Relaxed structures: amorphous SiO2/HfO2 with an oxide layer of 75% Dy and 25% Ho

Each slab has the added oxide between SiO2 below and HfO2 above. Learned potentials melted, quenched and relaxed it. DFT then relaxed only its middle, for up to 12 steps.

A slab (Dy6Hf24Ho2O108Si24), relaxed in r2SCAN:
164
Lattice="10.5 0 0 0 10.5 0 0 0 29" pbc="T T F"
O 7.549 8.555 5.098
O 10.416 8.448 5.235
O 9.002 6.321 5.279
O 5.518 10.246 5.442
O 6.22 2.295 5.63
Si 8.935 7.883 5.639
O 3.552 1.296 5.74
O 8.865 1.651 5.823
O 2.024 6.709 5.892
O 2.268 9.375 5.851
O 0.997 1.225 5.968
O 0.493 4.634 6.038
Si 5.123 1.172 6.12
O 8.237 4.099 6.089
Si 1.264 8.144 6.139
Si 6.49 9.203 6.177
Si 7.66 2.62 6.342
Si 9.44 5.14 6.308
Si 2.34 0.419 6.374
Si 10.136 1.412 6.793
Si 1.809 5.321 6.758
O 5.609 8.139 7.033
O 3.163 4.462 7.061
O 8.773 8.165 7.248
O 7.305 10.165 7.225
O 9.89 0.076 7.671
O 0.75 8.021 7.688
O 5.156 1.197 7.758
O 10.246 2.674 7.822
O 9.471 5.821 7.785
O 7.465 2.416 7.946
Si 8.641 9.618 7.95
O 2.434 0.303 7.984
O 1.423 5.681 8.311
O 5.323 3.706 8.458
Si 4.047 4.688 8.453
O 4.529 6.225 8.464
Si 0.167 6.698 8.484
Si 5.025 7.752 8.509
Si 6.013 2.256 8.655
O 3.753 8.69 8.925
Si 2.783 9.944 9.328
Si 10.117 2.559 9.475
O 8.589 9.206 9.485
O 6.17 8.086 9.595
O 3.274 4.328 9.807
O 8.954 1.503 9.94
O 9.83 4.041 10.022
O 1.024 2.04 10.123
O 10.298 6.699 10.058
O 6.334 1.966 10.201
O 3.333 0.693 10.289
O 1.526 9.384 10.263
Si 7.374 8.75 10.459
Si 7.636 1.227 10.858
Si 10.29 5.306 10.945
Si 2.188 1.524 11.116
O 7.05 10.23 11.11
Si 2.804 4.465 11.318
O 1.337 5.074 11.415
O 7.785 7.808 11.644
O 2.781 2.866 11.903
Si 1.562 9.387 11.935
O 1.669 0.511 12.277
O 8.087 1.781 12.287
O 9.423 5.334 12.264
O 3.753 5.186 12.395
O 2.797 8.496 12.364
O 0.256 8.918 12.887
Ho 7.699 8.279 13.646
Dy 3.478 7.073 13.759
Si 8.042 1.725 13.895
Dy 3.548 3.643 14.106
Dy 8.71 4.875 14.142
O 7.147 6.232 14.052
O 7.112 3.044 14.25
O 5.515 8.203 14.321
O 7.482 0.304 14.479
Si 0.211 8.506 14.486
O 9.456 2.203 14.554
O 9.628 7.29 14.775
O 2.586 5.305 14.863
O 1.719 8.146 14.99
O 5.128 4.658 15.38
O 9.977 9.618 15.455
O 5.059 1.594 15.61
Hf 6.077 6.56 15.746
Dy 5.781 9.944 15.765
O 2.64 2.947 15.992
Hf 6.332 3.128 16.14
O 4.051 7.119 16.065
O 7.347 8.211 16.118
O 7.665 4.949 16.281
O 3.606 9.965 16.269
Dy 9.836 1.242 16.484
Hf 2.623 8.275 16.841
Hf 3.338 1.397 16.905
Ho 3.446 4.972 16.942
Hf 9.15 8.154 17.012
O 7.955 2.498 17.192
O 1.348 0.7 17.313
O 4.946 3.18 17.643
O 9.835 6.192 17.587
O 0.666 8.364 17.556
O 5.694 6.194 17.75
O 10.485 3.153 17.784
Hf 8.82 4.37 17.817
O 5.886 10.093 18.047
O 2.352 6.509 18.07
O 9.322 10.112 18.11
O 8.035 7.861 18.769
O 2.795 9.211 18.791
Hf 0.852 10.022 18.934
O 3.419 1.283 18.952
O 2.819 3.813 18.969
Hf 0.678 6.645 19.047
O 7.934 5.017 19.346
Hf 1.084 3.061 19.409
Hf 6.551 6.445 19.445
Dy 7.607 9.832 19.549
Hf 4.484 10.051 19.487
Hf 4.61 3.014 19.59
O 0.528 1.216 20.02
O 0.386 4.833 19.963
O 5.663 1.238 20.102
O 5.43 4.774 20.085
O 0.385 8.338 20.054
O 5.726 8.402 20.07
O 4.141 3.037 21.695
O 9.393 3.04 21.685
O 4.142 6.534 21.694
O 9.394 6.533 21.684
O 4.146 10.034 21.693
O 9.397 10.032 21.684
O 1.421 3.028 21.887
O 6.668 3.033 21.89
O 1.421 6.528 21.889
O 6.67 6.531 21.89
O 1.423 10.029 21.884
O 6.671 10.031 21.886
Hf 0.311 1.278 22.169
Hf 5.558 1.281 22.178
Hf 0.307 4.779 22.172
Hf 5.556 4.783 22.18
Hf 0.31 8.278 22.169
Hf 5.559 8.282 22.178
Hf 2.892 3.028 23.279
Hf 8.146 3.032 23.272
Hf 2.893 6.528 23.279
Hf 8.147 6.53 23.273
Hf 2.893 10.028 23.276
Hf 8.147 10.03 23.27
O 4.189 1.281 23.65
O 9.441 1.284 23.639
O 9.439 4.784 23.646
O 4.189 8.28 23.65
O 9.441 8.28 23.641
O 1.746 1.276 23.7
O 7.001 1.281 23.7
O 1.746 4.776 23.702
O 4.186 4.783 23.653
O 6.999 4.781 23.703
O 1.746 8.28 23.7
O 7 8.283 23.701

A slab (Dy6Hf24Ho2O108Si24), relaxed in r2SCAN:
164
Lattice="10.5 0 0 0 10.5 0 0 0 29" pbc="T T F"
O 5.884 4.93 5.167
O 6.747 2.186 5.254
O 7.482 9.965 5.32
O 4.007 6.961 5.452
O 6.456 7.503 5.465
O 4.28 2.982 5.616
O 2.395 1.121 5.736
O 2.08 8.963 5.66
Si 5.82 3.424 5.823
O 1.711 3.65 5.82
O 1.597 6.34 5.789
Si 5.43 6.338 5.895
Si 7.099 0.85 6.12
Si 2.645 7.499 6.141
Si 7.484 8.54 6.131
O 9.919 5.189 6.239
O 8.898 7.745 6.178
Si 2.865 2.581 6.256
Si 1.023 4.974 6.431
Si 1.762 10.338 6.49
O 0.201 0.15 6.82
O 5.765 0.5 7.02
O 8.332 1.097 7.14
Si 9.241 6.435 7.068
O 6.34 3.605 7.364
O 5.428 6.012 7.51
O 2.886 7.628 7.746
O 7.07 8.876 7.68
O 7.943 5.783 7.76
O 3.097 2.569 7.856
O 2.472 10.2 7.934
Si 9.657 0.679 7.95
O 1.308 4.886 8.033
Si 6.574 5.019 8.147
O 10.321 6.966 8.19
Si 6.027 9.979 8.27
O 10.076 2.051 8.745
Si 3.154 8.936 8.668
O 4.735 9.194 8.798
Si 0.493 5.77 9.136
O 9.313 10.128 9.168
Si 3.117 2.894 9.434
O 6.76 0.186 9.538
O 6.54 4.71 9.695
O 3.983 4.239 9.78
O 10.047 4.593 9.846
Si 0.02 2.966 10.028
O 1.623 3.028 9.986
O 2.624 8.636 10.134
Si 8.139 10.312 10.242
O 3.847 1.697 10.27
O 1.141 6.462 10.413
Si 5.291 4.519 10.718
Si 1.888 7.705 11.248
O 9.952 2.566 11.457
O 5.577 3.134 11.627
O 5.236 5.827 11.617
O 8.217 10.188 11.75
Si 4.252 2.088 11.818
O 0.712 8.7 11.818
O 7.678 5.208 12.286
O 3.124 3.121 12.355
Dy 9.854 5.058 12.392
O 2.738 7.034 12.388
O 4.517 0.886 12.798
Si 6.408 6.135 12.774
O 6.775 7.659 12.917
Si 0.299 8.503 13.419
Dy 7.035 3.35 13.596
O 1.176 4.421 13.618
O 10.492 6.899 13.552
Dy 9.902 1.482 13.65
Si 2.334 3.278 13.781
O 9.158 3.637 13.818
O 9.72 9.622 13.837
Dy 7.364 9.483 13.876
O 7.698 1.217 14.024
O 1.736 1.767 14.089
O 5.869 5.306 14.082
O 1.692 8.727 14.266
Dy 3.142 10.38 14.254
Ho 2.197 6.428 14.461
O 5.104 9.328 14.743
O 3.302 3.943 14.878
O 6.46 2.922 15.682
O 9.562 2.015 15.77
Ho 10.051 4.288 15.838
O 8.454 5.756 15.85
Dy 5.044 4.607 16
O 7.705 9.845 16.037
Hf 7.741 1.408 16.179
O 1.187 5.759 16.271
O 3.764 6.928 16.305
O 3.067 9.934 16.409
Hf 4.717 8.77 16.53
O 5.812 0.218 17.549
Hf 8.035 5.981 17.697
O 9.12 4.271 17.793
O 6.294 4.945 17.777
O 6.203 7.904 17.757
O 8.941 7.876 17.821
O 1.242 3.678 17.865
O 3.752 4.314 17.91
Hf 2.305 5.829 17.924
O 0.84 1.008 18.035
O 8.394 0.873 18.09
O 1.375 7.937 18.053
Hf 7.675 9.465 18.097
Hf 2.103 9.775 18.218
Si 1.802 2.289 18.522
O 3.217 1.474 18.63
O 3.919 9.295 18.9
Hf 5.078 0.784 19.287
Hf 5.158 4.564 19.339
O 3.865 6.377 19.299
Hf 10.267 7.779 19.415
Hf 10.167 4.248 19.488
Hf 9.857 0.882 19.573
O 9.157 6.062 19.584
Hf 5.205 7.766 19.575
O 5.78 2.608 19.694
O 1.175 5.888 19.698
O 9.059 9.495 19.696
O 6.342 9.634 19.907
O 1.219 2.568 20.016
O 9.115 2.636 19.977
O 6.379 6.149 20.011
O 1.089 9.673 19.975
O 5.194 0.852 21.606
O 10.443 0.855 21.604
O 5.19 4.342 21.608
O 10.439 4.342 21.614
O 5.192 7.842 21.601
O 10.441 7.841 21.604
O 2.467 0.845 21.795
O 7.717 0.849 21.802
O 2.464 4.341 21.808
O 7.715 4.346 21.811
O 2.463 7.839 21.792
O 7.714 7.847 21.799
Hf 1.347 2.592 22.094
Hf 6.599 2.596 22.096
Hf 1.347 6.09 22.093
Hf 6.599 6.095 22.09
Hf 1.352 9.593 22.081
Hf 6.602 9.597 22.089
Hf 3.933 0.842 23.185
Hf 9.187 0.846 23.189
Hf 3.935 4.34 23.191
Hf 9.183 4.345 23.197
Hf 3.932 7.84 23.18
Hf 9.183 7.845 23.186
O 10.475 9.597 23.548
O 2.784 2.588 23.62
O 5.223 2.594 23.565
O 8.036 2.595 23.625
O 10.475 2.592 23.568
O 2.785 6.095 23.617
O 5.223 6.094 23.557
O 8.034 6.1 23.619
O 10.474 6.097 23.565
O 2.784 9.59 23.606
O 5.223 9.593 23.553
O 8.036 9.596 23.617

A slab (Dy6Hf24Ho2O108Si24), relaxed in r2SCAN:
164
Lattice="10.5 0 0 0 10.5 0 0 0 29" pbc="T T F"
O 0.84 8.941 5.164
O 9.098 7.178 5.407
O 3.725 9.862 5.427
O 5.346 7.885 5.483
O 6.382 10.398 5.618
O 1.665 0.791 5.731
O 8.989 4.465 5.669
O 8.192 1.866 5.824
O 2.261 3.598 5.895
O 4.191 5.452 5.859
O 6.791 5.821 5.884
Si 9.937 8.491 5.943
Si 2.143 9.735 5.868
O 8.937 9.77 6.033
Si 5.168 9.394 6.051
Si 8.383 5.905 6.153
Si 7.77 0.373 6.332
Si 5.375 6.476 6.282
Si 1.586 2.216 6.493
Si 9.028 3.075 6.521
O 0.037 2.566 6.699
Si 2.922 4.879 6.687
O 1.899 6.135 6.926
O 2.336 8.826 7.229
O 10.449 7.977 7.398
Si 1.474 7.513 7.706
O 5.347 9.317 7.679
O 8.534 5.994 7.778
O 7.542 0.557 7.927
O 2.355 1.893 7.88
O 5.153 6.781 7.879
O 8.458 3.424 8.018
O 3.437 4.273 8.118
Si 5.214 8.133 8.794
Si 2.932 2.97 8.933
Si 8.52 4.809 8.889
O 1.669 7.294 9.303
Si 7.822 0.791 9.505
O 7.039 4.883 9.568
O 4.123 2.179 9.681
O 9.422 1.092 9.755
O 1.748 3.47 9.909
O 5.107 9.422 9.937
O 6.749 1.896 10.023
O 4.772 7.127 10.108
O 0.588 9.46 10.101
O 9.531 5.011 10.15
O 7.62 10.032 10.537
Si 10.498 0.313 10.73
Si 5.327 2.204 10.739
Si 1.433 8.17 10.68
O 1.232 1.233 11.126
Si 6.664 4.72 11.116
Si 4.476 8.421 11.059
O 2.908 8.638 11.238
O 5.346 3.799 11.268
Si 1.404 2.83 11.364
Si 9.397 4.51 11.725
O 6.607 6.167 11.788
O 10.457 3.332 11.907
O 7.865 3.873 11.868
O 0.691 7.511 11.924
Si 8.195 9.786 12.036
O 5.075 1.451 12.137
O 9.699 10.412 12.127
O 8.258 8.145 12.163
O 2.541 3.135 12.382
O 5.498 8.442 12.365
Si 6.834 7.484 12.648
O 9.369 5.457 13.026
O 7.432 10.277 13.346
Ho 4.289 3.334 13.457
O 3.37 9.583 13.725
Dy 5.261 0.133 13.842
Dy 10.23 7.33 13.824
O 5.774 4.8 13.95
O 3.724 6.691 14.093
O 6.992 7.319 14.225
Dy 7.817 4.11 14.543
Si 3.311 8.244 14.54
O 7.645 2.106 14.84
O 4.296 1.702 14.908
O 2.709 4.026 14.929
O 1.786 7.823 15.021
Dy 8.966 0.429 15.101
Hf 5.581 6.311 15.261
O 9.604 8.734 15.35
O 0.196 5.415 15.632
Hf 2.273 5.83 15.568
O 4.586 8.428 15.675
O 0.179 1.575 15.842
Dy 2.364 2.153 15.867
O 6.798 5.048 16.204
O 3.975 5.928 16.611
O 8.931 0.077 17.342
Ho 10.24 8.531 17.425
O 1.458 6.565 17.486
O 3.8 2.968 17.551
O 1.265 3.233 17.6
Hf 10.476 5.006 17.619
O 6.198 7.062 17.583
O 6.292 10.309 17.596
O 3.713 10.421 17.557
Hf 5.048 8.731 17.686
O 1.041 10.318 17.734
O 6.43 2.853 17.751
Dy 5.295 4.727 17.849
Hf 10.326 1.538 17.913
O 9.205 3.452 17.948
O 9.126 6.373 18.029
Hf 5.008 1.423 18.127
O 3.597 8.295 18.977
Hf 7.545 6.964 19.124
O 8.796 8.598 19.118
Hf 7.733 10.272 19.107
Hf 7.707 3.059 19.222
Hf 2.513 3.229 19.224
Hf 2.381 10.18 19.172
O 3.595 5.021 19.334
Hf 2.39 6.682 19.265
O 8.899 1.417 19.473
O 1.104 1.541 19.625
O 3.626 1.467 19.6
O 0.979 4.995 19.599
O 6.769 4.994 19.55
O 6.281 8.611 19.625
O 6.342 1.407 19.724
O 1.161 8.436 19.656
O 2.255 3.239 21.321
O 7.504 3.25 21.313
O 2.257 6.745 21.32
O 7.507 6.736 21.312
O 2.253 10.242 21.32
O 7.502 10.238 21.312
O 4.977 3.244 21.507
O 10.23 3.244 21.507
O 4.98 6.742 21.505
O 10.232 6.744 21.512
O 4.976 10.244 21.508
O 10.227 10.243 21.507
Hf 0.847 1.493 21.803
Hf 6.093 1.493 21.796
Hf 0.849 4.993 21.803
Hf 6.1 4.993 21.798
Hf 0.849 8.494 21.805
Hf 6.096 8.493 21.795
Hf 3.515 3.241 22.903
Hf 8.762 3.243 22.897
Hf 3.517 6.741 22.901
Hf 8.762 6.74 22.899
Hf 3.512 10.241 22.904
Hf 8.76 10.241 22.896
O 2.221 1.491 23.275
O 4.663 1.493 23.328
O 7.47 1.494 23.261
O 9.91 1.492 23.325
O 2.226 4.994 23.273
O 4.668 4.992 23.326
O 7.473 4.995 23.274
O 9.915 4.991 23.327
O 2.223 8.494 23.276
O 4.666 8.491 23.324
O 7.471 8.49 23.265
O 9.912 8.494 23.328

A slab (Dy6Hf24Ho2O108Si24), relaxed in r2SCAN:
164
Lattice="10.5 0 0 0 10.5 0 0 0 29" pbc="T T F"
O 9.739 0.756 5.192
O 1.187 9.284 5.322
O 9.006 8.667 5.52
O 8.738 3.546 5.619
O 8.251 6.157 5.603
Si 10.173 9.781 5.778
O 3.973 8.956 5.921
O 6.047 0.08 6.037
O 2.245 6.961 5.979
Si 9.345 2.083 6.102
O 5.645 2.652 6.128
O 3.972 4.904 6.128
O 6.487 8.022 6.19
Si 2.411 8.58 6.193
Si 8.047 7.609 6.317
Si 8.325 4.835 6.54
O 3.032 2.526 6.646
Si 5.438 9.182 6.596
Si 6.451 1.424 6.84
O 0.265 2.458 6.769
Si 4.377 3.445 6.76
Si 2.793 5.747 6.907
O 8.058 1.578 6.963
Si 1.647 2.975 7.401
O 1.712 4.614 7.379
O 6.914 4.845 7.387
O 10.213 9.863 7.399
O 9.506 5.06 7.653
O 2.159 9.079 7.729
O 8.411 7.379 7.926
O 3.34 6.514 8.219
O 5.422 9.258 8.239
O 4.755 3.789 8.32
O 0.404 7.352 8.322
Si 0.667 8.96 8.343
O 5.941 1.275 8.373
Si 9.608 6.411 8.551
O 1.731 2.239 8.83
Si 6.05 4.673 8.768
Si 5.745 10.46 9.286
O 5.598 6.167 9.388
Si 4.017 6.406 9.652
O 6.983 4.143 9.92
O 0.568 9.375 9.868
O 9.405 6.152 10.089
O 7.052 10.137 10.175
O 4.521 0.174 10.351
Si 1.293 2.295 10.408
O 3.433 5.224 10.65
O 0.695 3.74 10.84
O 3.601 7.579 10.787
O 0.214 1.173 10.874
Dy 7.619 5.791 11.108
O 2.665 1.965 11.208
Si 0.133 10.083 11.238
Si 4.049 1.224 11.496
O 6.924 7.91 11.601
Si 7.527 9.427 11.564
O 5.2 2.344 11.71
O 9.122 9.663 11.69
Si 2.915 6.328 11.771
O 1.315 6.142 11.924
Si 0.465 4.733 12.111
O 1.151 9.55 12.376
O 9.402 4.899 12.546
O 6.372 4.658 12.649
Dy 4.948 8.575 12.82
O 3.836 0.33 12.857
Si 5.516 3.34 12.929
O 6.768 10.07 12.879
O 3.782 6.506 13.096
O 1.341 4.025 13.333
O 4.054 3.614 13.705
O 0.602 1.216 13.884
Hf 2.128 10.307 13.897
O 6.411 2.558 14.101
Dy 8.001 4.382 14.214
Si 2.546 3.956 14.375
O 3.35 8.757 14.414
O 6.019 7.499 14.602
Dy 7.532 0.285 14.854
O 2.471 2.664 15.383
O 9.482 3.392 15.361
O 2.578 5.198 15.398
O 8.337 6.126 15.427
Dy 4.045 6.838 15.368
O 8.052 8.82 15.498
Hf 0.363 1.917 15.636
Si 7.317 7.404 15.623
Ho 4.813 2.692 15.744
O 5.604 4.789 15.802
O 1.754 0.115 15.918
O 5.831 0.71 16.178
O 9.311 0.705 16.212
Ho 9.333 4.963 17.197
O 6.746 7.042 17.164
O 0.469 3.36 17.493
O 0.545 6.155 17.521
O 3.96 8.832 17.517
O 3.974 6.246 17.56
O 4.232 3.574 17.675
O 7.39 3.897 17.684
Dy 2.227 4.867 17.74
O 0.407 8.797 17.659
Hf 2.17 9.934 17.745
Hf 5.727 5.15 17.796
Hf 5.482 10.238 17.947
O 7.424 9.534 17.989
Hf 9.383 10.167 17.964
O 3.613 0.841 18.22
O 0.772 0.725 18.458
O 8.938 6.53 18.912
O 8.932 1.339 19.018
O 5.943 1.358 19.065
Hf 0.364 7.39 19.132
Hf 3.896 7.522 19.236
Hf 7.382 7.778 19.165
Hf 4.127 2.438 19.301
Hf 0.285 2.463 19.257
Hf 7.483 2.703 19.28
O 5.76 6.5 19.419
O 2.199 6.378 19.464
O 2.215 3.352 19.61
O 2.266 8.96 19.637
O 5.691 3.812 19.738
O 9.244 3.782 19.712
O 9.25 8.947 19.715
O 5.548 9.035 19.685
O 7.442 2.549 21.364
O 0.429 2.551 21.359
O 3.954 2.552 21.361
O 0.444 7.802 21.357
O 3.964 7.804 21.354
O 7.454 7.801 21.359
O 0.445 10.33 21.55
O 3.949 10.331 21.548
O 0.446 5.077 21.557
O 3.952 5.079 21.558
O 7.448 5.08 21.563
O 7.448 10.331 21.557
Hf 2.197 3.971 21.841
Hf 9.194 3.965 21.848
Hf 2.198 9.22 21.834
Hf 5.7 9.216 21.838
Hf 9.196 9.216 21.84
Hf 5.7 3.966 21.85
Hf 0.441 1.303 22.942
Hf 3.946 1.302 22.942
Hf 7.444 1.303 22.95
Hf 0.45 6.554 22.943
Hf 3.955 6.557 22.942
Hf 7.452 6.556 22.949
O 2.188 2.601 23.309
O 5.694 2.599 23.327
O 9.188 2.6 23.325
O 2.205 7.854 23.306
O 5.705 7.853 23.317
O 9.201 7.852 23.32
O 2.195 0.162 23.36
O 5.691 0.156 23.365
O 9.197 0.156 23.367
O 2.201 5.415 23.366
O 5.699 5.411 23.374
O 9.203 5.409 23.371

A slab (Dy6Hf24Ho2O108Si24), relaxed in r2SCAN:
164
Lattice="10.5 0 0 0 10.5 0 0 0 29" pbc="T T F"
O 8.508 2.124 5.401
O 8 7.351 5.412
O 0.157 7.94 5.369
O 2.84 7.321 5.451
O 0.565 1.267 5.556
O 5.884 2.443 5.641
O 5.411 6.386 5.616
O 2.162 9.77 5.565
O 3.276 1.653 5.772
O 7.429 4.682 5.769
O 9.048 9.944 5.767
Si 1.643 8.293 5.948
Si 9.534 1 6.034
Si 9.2 8.319 6.018
Si 7.337 3.072 6.074
Si 6.974 6.236 6.088
Si 1.981 0.748 6.181
Si 3.934 6.487 6.31
O 3.195 5.057 6.535
Si 4.66 1.943 6.59
O 4.979 0.571 7.406
O 1.437 8.235 7.545
O 9.583 1.3 7.637
O 9.196 7.953 7.621
O 7.467 2.858 7.682
O 4.41 3.12 7.679
O 7.012 6.582 7.689
O 1.915 0.639 7.826
Si 3.121 4.091 7.823
O 4.149 7.168 7.752
O 1.792 3.168 7.955
O 7.395 0.229 8.252
Si 8.22 1.629 8.441
Si 8.152 7.243 8.649
Si 5.835 0.018 8.659
Si 1.863 1.843 8.918
Si 1.365 8.381 9.12
O 5.327 9.085 9.059
Si 4.253 7.907 9.169
O 3.272 4.867 9.261
O 8.715 5.989 9.505
O 2.878 8.647 9.619
O 0.905 6.947 9.716
O 7.619 8.349 9.671
O 5.761 1.175 9.855
O 3.134 1.963 9.933
O 0.361 9.432 9.921
O 8.245 1.968 10.036
O 0.816 1.672 10.171
O 4.657 6.813 10.287
Si 3.78 5.468 10.696
Si 6.722 2.028 10.853
Dy 8.924 4.369 10.968
O 6.823 3.601 11.195
Si 7.528 8.134 11.245
Si 2.149 1.707 11.253
Si 1.084 6.646 11.29
Si 10.489 9.254 11.485
O 2.51 6.032 11.568
O 4.501 4.599 11.796
O 9.08 8.501 11.796
O 6.585 9.302 11.781
O 10.381 5.826 11.881
O 7.262 6.737 11.941
O 2.72 0.403 12.003
O 1.078 8.158 12.104
O 6.44 1.302 12.283
O 1.932 2.885 12.306
O 0.082 0.005 12.513
O 9.318 2.447 12.626
Dy 6.255 4.883 13.001
Si 6.673 10.364 12.994
O 8.457 4.841 13.099
Si 9.501 1.014 13.294
O 8.21 0.035 13.528
Ho 9.023 6.838 13.529
Dy 2.446 9.567 13.63
Dy 3.279 2.767 13.95
O 5.415 3.107 14.02
O 5.667 9.828 14.13
O 3.492 7.709 14.374
Ho 9.617 3.74 14.58
O 10.036 1.433 14.781
O 0.109 5.755 14.75
O 7.175 7.125 14.775
O 2.443 0.848 14.86
O 2.873 4.708 14.951
O 0.975 8.407 15.085
Hf 1.967 6.511 15.152
O 7.574 4.11 15.377
Hf 5.325 8.179 15.41
Hf 6.205 2.683 15.774
O 5.058 6.143 16.019
O 9.342 9.564 16.153
O 4.197 2.352 16.253
O 7.237 1.155 16.354
Si 0.229 8.847 16.478
O 4.173 9.557 16.456
Hf 9.14 0.981 16.604
Hf 3.096 0.614 16.723
Dy 7.186 5.894 16.667
O 9.625 3.023 16.829
Hf 3.843 4.663 16.781
O 2.546 6.498 17.062
O 6.398 8.145 17.221
O 5.846 3.967 17.321
O 1.234 9.918 17.25
O 2.197 3.637 17.421
O 10.342 7.553 17.381
O 8.96 5.24 18.342
O 9.654 1.071 18.538
O 2.635 1.168 18.637
Hf 9.612 3.318 18.774
O 3.833 5.055 18.891
O 6.381 6.007 18.872
Hf 2.604 6.716 19.105
Hf 6.231 7.918 19.119
Hf 2.639 3.19 19.222
Hf 9.894 6.794 19.162
Hf 6.047 4.088 19.338
Dy 0.894 0.054 19.396
O 1.019 5.553 19.424
O 7.782 3.056 19.614
O 4.29 7.83 19.704
O 8.162 7.875 19.734
O 1.051 8.148 19.709
O 0.791 2.659 19.806
O 4.58 2.786 19.785
O 2.693 4.168 21.402
O 6.19 4.175 21.399
O 9.692 4.169 21.397
O 2.694 9.417 21.401
O 6.191 9.424 21.397
O 9.688 9.42 21.398
O 2.691 1.64 21.593
O 6.19 1.647 21.592
O 9.692 1.643 21.593
O 2.691 6.889 21.595
O 6.191 6.897 21.598
O 9.691 6.892 21.588
Hf 0.942 2.756 21.883
Hf 4.44 2.76 21.883
Hf 7.941 2.761 21.88
Hf 0.942 8.006 21.88
Hf 4.439 8.009 21.885
Hf 7.942 8.011 21.881
Hf 2.69 0.17 22.985
Hf 6.19 0.174 22.982
Hf 9.69 0.171 22.983
Hf 2.69 5.42 22.986
Hf 6.19 5.423 22.986
Hf 9.69 5.423 22.98
O 0.941 1.318 23.412
O 4.44 1.32 23.409
O 7.94 1.321 23.407
O 0.941 4.126 23.354
O 4.442 4.128 23.358
O 7.941 4.129 23.354
O 0.938 6.569 23.409
O 4.439 6.569 23.413
O 7.944 6.571 23.408
O 0.939 9.376 23.352
O 4.442 9.378 23.358
O 7.941 9.379 23.356

A slab (Dy6Hf24Ho2O108Si24), relaxed in r2SCAN:
164
Lattice="10.5 0 0 0 10.5 0 0 0 29" pbc="T T F"
O 2.934 7.616 5.039
O 2.021 5.082 5.193
O 2.283 10.496 5.407
O 10.009 3.853 5.558
O 4.697 5.555 5.598
Si 3.159 6.142 5.723
O 1.854 2.555 5.813
O 7.084 4.106 5.814
Si 2.674 8.983 5.921
Si 1.091 3.98 5.991
O 6.705 0.15 6.172
Si 2.622 1.268 6.391
O 4.266 1.364 6.379
Si 8.585 3.684 6.405
O 9.384 10.019 6.368
Si 6.032 5.204 6.487
O 4.204 9.258 6.499
O 8.49 2.088 6.748
O 6.965 6.523 6.741
Si 5.177 0.056 6.778
O 1.292 8.655 6.753
Si 8.154 0.487 6.899
O 9.471 7.399 6.971
Si 10.236 8.835 7.164
O 2.877 6.383 7.31
O 1.141 4.42 7.558
O 8.774 4.814 7.585
Si 8.352 6.4 7.604
O 2.164 1.002 7.951
O 5.543 4.683 7.961
O 5.476 10.496 8.341
Si 2.068 5.465 8.374
O 8.065 0.122 8.477
O 10.206 9.215 8.745
O 4.157 2.589 9.035
O 7.924 6.74 9.07
Si 4.653 4.149 9.206
O 0.992 6.342 9.221
Si 2.839 1.661 9.308
O 3.224 4.904 9.347
Si 9.044 9.967 9.575
Si 5.198 10.271 9.949
O 1.661 2.365 10.089
O 3.528 0.402 10.248
O 5.6 4.4 10.496
Si 8.141 7.288 10.531
O 5.081 8.81 10.496
O 8.246 8.887 10.464
O 9.613 0.595 10.566
Si 0.424 5.952 10.699
O 0.274 4.37 10.781
O 6.071 0.737 10.962
O 9.522 6.685 11.099
O 6.802 6.806 11.318
Si 1.223 3.192 11.452
Si 6.109 5.322 11.722
O 1.527 6.482 11.739
O 2.101 9.064 11.666
Si 2.939 10.44 11.887
Si 9.533 1.115 12.085
O 10.482 2.418 12.291
O 2.391 3.869 12.262
O 2.101 1.164 12.365
Si 6.665 0.555 12.508
O 8.005 1.629 12.478
O 7.382 4.691 12.502
Si 1.713 7.802 12.637
Dy 5.271 8.108 12.637
O 4.928 5.787 12.694
O 7.199 9.563 12.768
O 4.251 10.17 12.783
O 9.881 0.066 13.243
O 2.973 7.443 13.617
O 0.437 7.991 13.598
O 6.071 1.218 13.899
Dy 3.066 4.991 14.008
Si 7.566 5.212 14.077
Ho 8.885 8.781 14.225
Dy 1.036 1.325 14.306
O 7.439 6.799 14.316
Hf 7.855 2.513 14.592
O 8.934 4.487 14.567
O 5.503 8.861 14.626
O 6.486 4.138 14.735
O 1.807 3.259 14.844
O 2.438 10.281 14.798
Hf 4.397 10.49 14.999
O 9.64 2.129 15.342
Dy 1.783 8.177 15.527
O 1.779 5.84 15.802
Ho 0.244 4.134 15.935
O 4.34 5.171 15.964
O 10.331 8.986 15.965
O 7.78 9.013 16.15
O 7.042 2.244 16.333
Dy 6.116 7.563 16.284
O 3.895 8.973 16.36
O 4.212 1.538 16.575
Hf 5.806 3.878 16.809
O 7.031 5.472 16.947
Hf 3.046 5.637 17.512
Hf 9.197 8.944 17.569
O 1.707 3.662 17.706
O 2.029 7.582 17.759
O 9.545 4.015 17.937
O 9.903 6.975 17.886
O 9.764 0.384 17.961
O 4.609 7.026 18.071
Dy 8.251 1.98 18.183
Hf 3.228 2.204 18.195
Hf 3.375 9.186 18.237
O 2.19 0.286 18.326
O 4.226 4.071 18.307
Hf 8.401 5.7 18.409
O 7.391 7.668 18.41
O 6.551 3.34 18.627
O 5.167 9.593 19.047
Hf 0.583 3.884 19.498
O 2.11 5.498 19.521
Hf 0.864 7.232 19.508
O 10.46 8.997 19.453
Hf 0.413 0.467 19.647
O 7.445 0.555 19.59
Hf 5.75 7.665 19.649
O 1.817 2.205 19.847
O 4.415 1.89 19.867
O 9.753 2.223 20
O 7.387 5.18 20.045
O 2.792 8.429 19.993
O 9.984 5.593 20.052
Hf 5.669 4.014 20.43
Hf 5.79 0.481 20.667
O 4.832 6.085 20.736
O 7.244 7.459 21.128
O 6.619 2.526 21.318
O 1.688 0.114 21.397
O 5.215 8.806 21.399
O 9.699 0.089 21.521
O 1.323 3.97 21.523
O 1.542 7.23 21.537
Hf 2.9 1.978 21.659
Hf 8.505 1.835 21.811
O 3.948 3.796 21.812
Hf 2.842 5.591 21.837
Hf 8.538 5.658 21.777
O 9.585 7.448 21.775
Hf 3.131 9.015 21.846
O 9.194 3.754 22.016
O 4.126 0.439 22.084
O 7.198 0.251 22.18
Hf 8.201 8.958 22.182
O 6.629 5.171 22.557
Hf 5.756 7.035 22.636
O 3.76 7.181 22.897
Hf 0.506 0.188 23.11
Hf 0.331 3.803 23.217
Hf 0.445 7.341 23.236
O 1.719 2.02 23.322
O 9.714 1.838 23.504
O 1.711 5.445 23.545
O 1.8 9.066 23.476
O 9.735 5.629 23.557
O 7.031 8.161 23.587
O 9.773 9.098 23.661
